Relaxed structures from a DFT study of these cases:
- a 2-atom Re cluster on Si(111), with one H on each top Si atom
- a single Re adatom on Si(111), with one H on each top Si atom
- a 3-atom Re cluster on Si(111), with one H on each top Si atom

They can include metastable forms and reference structures, such as a clean host or a free molecule. Learned potentials proposed many of the starting structures, and made any amorphous part.

A slab (H18Re3Si54), relaxed in PBEsol with the first 27 atoms held:
75
Lattice="11.531 0 0 -5.7655 9.9861 0 0 0 28.5" pbc="T T F"
H 1.922 1.11 2
H 5.766 1.11 2
H 9.609 1.11 2
H 0 4.438 2
H 3.844 4.438 2
H 7.687 4.438 2
H -1.922 7.767 2
H 1.922 7.767 2
H 5.766 7.767 2
Si 1.922 1.11 3.496
Si 5.766 1.11 3.496
Si 9.609 1.11 3.496
Si 0 4.438 3.496
Si 3.844 4.438 3.496
Si 7.687 4.438 3.496
Si -1.922 7.767 3.496
Si 1.922 7.767 3.496
Si 5.766 7.767 3.496
Si 0 0 4.28
Si 3.844 0 4.28
Si 7.687 0 4.28
Si -1.922 3.329 4.28
Si 1.922 3.329 4.28
Si 5.766 3.329 4.28
Si -3.844 6.657 4.28
Si 0 6.657 4.28
Si 3.844 6.657 4.28
Si 0.01 0.002 6.614
Si 7.659 0.004 6.624
Si 1.935 3.304 6.612
Si 9.597 3.318 6.629
Si 5.78 3.352 6.625
Si -3.837 6.685 6.647
Si 0.016 6.655 6.633
Si 3.875 6.702 6.605
Si -1.899 9.983 6.648
Si 1.979 5.539 7.309
Si -0.002 2.211 7.376
Si 3.87 2.239 7.394
Si 7.674 2.214 7.427
Si -1.917 5.542 7.398
Si 5.762 5.575 7.411
Si 3.831 8.912 7.37
Si -3.836 8.913 7.46
Si 0.01 8.854 7.474
Si 1.67 5.467 9.578
Si -0.028 2.092 9.696
Si 3.822 2.233 9.739
Si -2.064 5.58 9.743
Si 3.778 8.769 9.695
Si 7.64 2.14 9.78
Si 5.806 5.569 9.753
Si 0.02 8.801 9.85
Si -3.821 8.938 9.84
Si -0.224 4.346 10.354
Si 9.571 0.994 10.512
Si 7.639 4.357 10.539
Si 5.768 7.854 10.525
Si 5.69 1.047 10.557
Si 1.916 7.628 10.611
Si -1.937 7.76 10.591
Si 1.895 1.104 10.794
Re 1.866 3.471 11.039
Si 4.204 4.132 11.011
H 9.616 1 12.017
H 7.727 4.424 12.037
Re 2.441 5.784 12.014
Re 4.776 6.207 11.992
H 5.68 1.111 12.061
H -1.955 7.699 12.094
H 1.637 4.112 12.649
H 5.501 5.269 13.141
H 1.591 6.623 13.191
H 5.479 7.147 13.198
H 3.605 5.942 13.39

A slab (H18Re3Si54), relaxed in rev-vdW-DF2 with the first 27 atoms held:
75
Lattice="11.531 0 0 -5.7655 9.9861 0 0 0 28.5" pbc="T T F"
H 1.922 1.11 2
H 5.766 1.11 2
H 9.609 1.11 2
H 0 4.438 2
H 3.844 4.438 2
H 7.687 4.438 2
H -1.922 7.767 2
H 1.922 7.767 2
H 5.766 7.767 2
Si 1.922 1.11 3.496
Si 5.766 1.11 3.496
Si 9.609 1.11 3.496
Si 0 4.438 3.496
Si 3.844 4.438 3.496
Si 7.687 4.438 3.496
Si -1.922 7.767 3.496
Si 1.922 7.767 3.496
Si 5.766 7.767 3.496
Si 0 0 4.28
Si 3.844 0 4.28
Si 7.687 0 4.28
Si -1.922 3.329 4.28
Si 1.922 3.329 4.28
Si 5.766 3.329 4.28
Si -3.844 6.657 4.28
Si 0 6.657 4.28
Si 3.844 6.657 4.28
Si 0.01 0 6.624
Si 7.66 0.004 6.635
Si 1.935 3.304 6.622
Si 5.778 3.349 6.638
Si 9.599 3.319 6.639
Si 0.016 6.656 6.641
Si 3.867 6.695 6.617
Si 3.866 -0.001 6.661
Si -3.843 6.685 6.66
Si 1.972 5.533 7.343
Si 0.001 2.21 7.399
Si 3.868 2.24 7.425
Si 7.675 2.214 7.447
Si -1.919 5.546 7.414
Si 5.754 5.572 7.438
Si 3.832 8.908 7.389
Si -3.836 8.913 7.481
Si 0.01 8.855 7.495
Si 1.664 5.473 9.624
Si -0.025 2.104 9.73
Si 3.783 8.776 9.721
Si 7.648 2.15 9.811
Si 3.829 2.227 9.784
Si -2.051 5.588 9.767
Si 5.8 5.563 9.794
Si 0.022 8.803 9.883
Si -3.826 8.94 9.873
Si -0.227 4.351 10.428
Si 5.705 1.048 10.602
Si 9.575 1 10.553
Si 7.655 4.37 10.574
Si 1.925 7.633 10.646
Si -1.938 7.765 10.634
Si 5.763 7.851 10.569
Si 1.89 1.103 10.861
Re 1.877 3.486 11.112
Si 4.229 4.118 11.083
H 9.616 0.999 12.056
H 5.698 1.107 12.106
H 7.758 4.425 12.07
Re 2.47 5.809 12.093
Re 4.815 6.199 12.087
H -1.956 7.699 12.135
H 1.663 4.116 12.73
H 5.538 5.261 13.25
H 1.604 6.652 13.264
H 5.481 7.181 13.293
H 3.612 5.903 13.486
